Relaxed structures: P4/nmm Ta2Se(001) on F-43m GaSb(110)

9 cells of Ta2Se(001) on 4 of GaSb(110), with [130] along [1-1-1]; the film is strained by +4.8% and −1.2% in the plane and −0.9% along its normal. The learned potential PET-MAD placed the film on the substrate, for up to three pairs of terminations. DFT then relaxed up to 6 Å on each side of the interface, with the rest of the substrate held and the rest of the film rigid, and the same atoms of each slab alone.

The interface (44 Ga, 44 Sb, 36 Se and 72 Ta atoms), relaxed in r2SCAN+rVV10:
196
Lattice="8.6404 6.1097 0 -8.6404 6.1097 0 0 0 56" pbc="T T F"
Sb -2.166 1.736 6.93
Sb 2.155 1.736 6.93
Sb -2.166 7.846 6.93
Sb 2.155 7.846 6.93
Ga -0.007 0.458 7.71
Ga -4.328 6.568 7.71
Ga -0.007 6.568 7.71
Ga 4.313 6.568 7.71
Ga -2.155 3.026 9.268
Ga 2.165 3.026 9.268
Ga -2.155 9.136 9.268
Ga 2.165 9.136 9.268
Sb -4.317 4.568 9.396
Sb 0.003 4.568 9.396
Sb 4.323 4.568 9.396
Sb 0.003 10.677 9.396
Ga 0.003 0.015 11.539
Sb -2.157 1.552 11.503
Sb 2.163 1.552 11.503
Ga -4.317 6.124 11.539
Ga 0.003 6.124 11.539
Ga 4.323 6.124 11.539
Sb -2.157 7.662 11.503
Sb 2.163 7.662 11.503
Ga -2.16 3.055 13.685
Ga 2.16 3.055 13.685
Sb -4.32 4.582 13.685
Sb 0 4.582 13.685
Sb 4.32 4.582 13.685
Ga -2.16 9.165 13.685
Ga 2.16 9.165 13.685
Sb 0 10.692 13.685
Ga 0 0 15.845
Sb -2.16 1.527 15.845
Sb 2.16 1.527 15.845
Ga -4.32 6.11 15.845
Ga 0 6.11 15.845
Ga 4.32 6.11 15.845
Sb -2.16 7.637 15.845
Sb 2.16 7.637 15.845
Ga -2.16 3.055 18.005
Ga 2.16 3.055 18.005
Sb -4.32 4.582 18.005
Sb 0 4.582 18.005
Sb 4.32 4.582 18.005
Ga -2.16 9.165 18.005
Ga 2.16 9.165 18.005
Sb 0 10.692 18.005
Ga 0 0 20.165
Sb -2.16 1.527 20.165
Sb 2.16 1.527 20.165
Ga -4.32 6.11 20.165
Ga 0 6.11 20.165
Ga 4.32 6.11 20.165
Sb -2.16 7.637 20.165
Sb 2.16 7.637 20.165
Ga -2.16 3.055 22.325
Ga 2.16 3.055 22.325
Sb -4.32 4.582 22.325
Sb 0 4.582 22.325
Sb 4.32 4.582 22.325
Ga -2.16 9.165 22.325
Ga 2.16 9.165 22.325
Sb 0 10.692 22.325
Ga 0.001 0.015 24.465
Sb -2.16 1.544 24.503
Sb 2.164 1.538 24.501
Ga -4.315 6.116 24.474
Ga 0.007 6.108 24.477
Ga 4.323 6.118 24.467
Sb -2.152 7.642 24.489
Sb 2.164 7.647 24.491
Sb 0.003 4.543 26.631
Sb 4.322 4.534 26.602
Sb -4.308 4.567 26.636
Sb 0.011 10.67 26.61
Ga -2.162 3.006 26.729
Ga 2.16 2.998 26.724
Ga -2.148 9.128 26.684
Ga 2.17 9.136 26.686
Ga 0.02 0.409 28.343
Ga 0.016 6.549 28.307
Ga 4.33 6.517 28.294
Ga -4.294 6.55 28.353
Sb 2.186 7.842 29.01
Sb -2.125 7.878 29.033
Sb -2.158 1.692 29.059
Sb 2.174 1.731 29.08
Se -0.092 1.592 32.144
Se -2.977 3.638 32.142
Se 1.825 4.317 32.126
Se 6.626 4.986 32.12
Se -5.852 5.655 32.126
Se -1.047 6.335 32.138
Se 3.753 7.022 32.142
Se -3.94 8.38 32.146
Se 0.861 9.06 32.148
Ta 2.305 1.932 33.32
Ta -0.571 3.965 33.327
Ta 4.225 4.646 33.323
Ta -3.455 6.009 33.327
Ta 1.349 6.684 33.33
Ta 6.149 7.362 33.326
Ta -1.536 8.719 33.324
Ta 3.268 9.397 33.328
Ta 0.383 11.438 33.323
Ta -0.091 1.591 34.934
Ta -2.973 3.628 34.936
Ta 1.828 4.306 34.93
Ta 6.627 4.985 34.929
Ta -5.854 5.665 34.931
Ta -1.053 6.343 34.934
Ta 3.75 7.021 34.936
Ta -3.934 8.38 34.935
Ta 0.866 9.059 34.937
Ta 2.308 1.93 36.435
Ta -0.572 3.967 36.435
Ta 4.228 4.646 36.435
Ta -3.452 6.003 36.435
Ta 1.348 6.682 36.435
Ta 6.148 7.361 36.435
Ta -1.532 8.719 36.435
Ta 3.268 9.398 36.435
Ta 0.388 11.434 36.435
Ta -0.092 1.592 38.043
Ta -2.972 3.628 38.043
Ta 1.828 4.307 38.043
Ta 6.628 4.986 38.043
Ta -5.853 5.665 38.043
Ta -1.052 6.344 38.043
Ta 3.748 7.023 38.043
Ta -3.932 8.38 38.043
Ta 0.868 9.059 38.043
Se 2.307 1.929 39.233
Se -0.573 3.966 39.233
Se 4.228 4.644 39.233
Se -3.453 6.002 39.233
Se 1.347 6.681 39.233
Se 6.148 7.36 39.233
Se -1.533 8.717 39.233
Se 3.267 9.396 39.233
Se 0.387 11.433 39.233
Se -0.093 1.59 42.018
Se -2.973 3.626 42.018
Se 1.827 4.305 42.018
Se 6.628 4.984 42.018
Se -5.853 5.663 42.018
Se -1.053 6.342 42.018
Se 3.747 7.021 42.018
Se -3.933 8.378 42.018
Se 0.867 9.057 42.018
Ta 2.309 1.931 43.208
Ta -0.571 3.968 43.208
Ta 4.229 4.646 43.208
Ta -3.451 6.004 43.208
Ta 1.349 6.683 43.208
Ta 6.149 7.362 43.208
Ta -1.531 8.72 43.208
Ta 3.269 9.399 43.208
Ta 0.389 11.435 43.208
Ta -0.092 1.591 44.817
Ta -2.972 3.628 44.817
Ta 1.829 4.307 44.817
Ta 6.629 4.986 44.817
Ta -5.852 5.664 44.817
Ta -1.052 6.343 44.817
Ta 3.749 7.022 44.817
Ta -3.932 8.38 44.817
Ta 0.869 9.059 44.817
Ta 2.31 1.931 46.323
Ta -0.57 3.967 46.323
Ta 4.23 4.646 46.323
Ta -3.451 6.004 46.323
Ta 1.35 6.683 46.323
Ta 6.15 7.362 46.323
Ta -1.53 8.72 46.323
Ta 3.27 9.398 46.323
Ta 0.39 11.435 46.323
Ta -0.096 1.588 47.91
Ta -2.976 3.624 47.91
Ta 1.824 4.303 47.91
Ta 6.625 4.982 47.91
Ta -5.856 5.661 47.91
Ta -1.056 6.34 47.91
Ta 3.744 7.019 47.91
Ta -3.936 8.377 47.91
Ta 0.864 9.055 47.91
Se 2.305 1.931 49.09
Se -0.575 3.967 49.09
Se 4.225 4.646 49.09
Se -3.456 6.004 49.09
Se 1.345 6.683 49.09
Se 6.145 7.362 49.09
Se -1.535 8.719 49.09
Se 3.265 9.398 49.09
Se 0.385 11.435 49.09

The strained slab of P4/nmm Ta2Se(001) alone (36 Se and 72 Ta atoms), relaxed in r2SCAN+rVV10:
108
Lattice="8.6404 6.1097 0 -8.6404 6.1097 0 0 0 30.24" pbc="T T F"
Se -0.077 1.581 6.635
Se -2.957 3.618 6.635
Se 1.843 4.297 6.635
Se 6.643 4.976 6.635
Se -5.838 5.655 6.635
Se -1.037 6.333 6.635
Se 3.763 7.012 6.635
Se -3.918 8.37 6.635
Se 0.883 9.049 6.635
Ta 2.323 1.921 7.824
Ta -0.558 3.958 7.824
Ta 4.243 4.637 7.824
Ta -3.438 5.994 7.824
Ta 1.363 6.673 7.824
Ta 6.163 7.352 7.824
Ta -1.518 8.71 7.824
Ta 3.283 9.389 7.824
Ta 0.403 11.425 7.824
Ta -0.077 1.581 9.428
Ta -2.957 3.618 9.428
Ta 1.843 4.297 9.428
Ta 6.643 4.976 9.428
Ta -5.837 5.654 9.428
Ta -1.037 6.333 9.428
Ta 3.763 7.012 9.428
Ta -3.917 8.37 9.428
Ta 0.883 9.049 9.428
Ta 2.323 1.921 10.93
Ta -0.557 3.957 10.93
Ta 4.243 4.636 10.93
Ta -3.437 5.994 10.93
Ta 1.363 6.673 10.93
Ta 6.163 7.351 10.93
Ta -1.517 8.709 10.93
Ta 3.283 9.388 10.93
Ta 0.403 11.425 10.93
Ta -0.077 1.582 12.538
Ta -2.957 3.619 12.538
Ta 1.843 4.298 12.538
Ta 6.643 4.977 12.538
Ta -5.837 5.655 12.538
Ta -1.037 6.334 12.538
Ta 3.763 7.013 12.538
Ta -3.917 8.371 12.538
Ta 0.883 9.05 12.538
Se 2.322 1.919 13.728
Se -0.558 3.956 13.728
Se 4.243 4.635 13.728
Se -3.438 5.993 13.728
Se 1.362 6.671 13.728
Se 6.163 7.35 13.728
Se -1.518 8.708 13.728
Se 3.283 9.387 13.728
Se 0.402 11.423 13.728
Se -0.078 1.58 16.513
Se -2.958 3.617 16.513
Se 1.842 4.296 16.513
Se 6.643 4.975 16.513
Se -5.838 5.654 16.513
Se -1.038 6.332 16.513
Se 3.762 7.011 16.513
Se -3.918 8.369 16.513
Se 0.882 9.048 16.513
Ta 2.324 1.922 17.703
Ta -0.556 3.958 17.703
Ta 4.244 4.637 17.703
Ta -3.436 5.995 17.703
Ta 1.364 6.674 17.703
Ta 6.164 7.352 17.703
Ta -1.516 8.71 17.703
Ta 3.284 9.389 17.703
Ta 0.404 11.426 17.703
Ta -0.077 1.582 19.312
Ta -2.957 3.618 19.312
Ta 1.844 4.297 19.312
Ta 6.644 4.976 19.312
Ta -5.837 5.655 19.312
Ta -1.036 6.334 19.312
Ta 3.764 7.013 19.312
Ta -3.917 8.37 19.312
Ta 0.884 9.049 19.312
Ta 2.325 1.921 20.818
Ta -0.555 3.958 20.818
Ta 4.245 4.637 20.818
Ta -3.435 5.995 20.818
Ta 1.365 6.673 20.818
Ta 6.165 7.352 20.818
Ta -1.515 8.71 20.818
Ta 3.285 9.389 20.818
Ta 0.405 11.425 20.818
Ta -0.081 1.578 22.405
Ta -2.961 3.615 22.405
Ta 1.839 4.294 22.405
Ta 6.64 4.973 22.405
Ta -5.841 5.652 22.405
Ta -1.041 6.33 22.405
Ta 3.76 7.009 22.405
Ta -3.921 8.367 22.405
Ta 0.879 9.046 22.405
Se 2.32 1.921 23.585
Se -0.56 3.958 23.585
Se 4.24 4.637 23.585
Se -3.44 5.995 23.585
Se 1.36 6.673 23.585
Se 6.16 7.352 23.585
Se -1.52 8.71 23.585
Se 3.28 9.389 23.585
Se 0.4 11.425 23.585
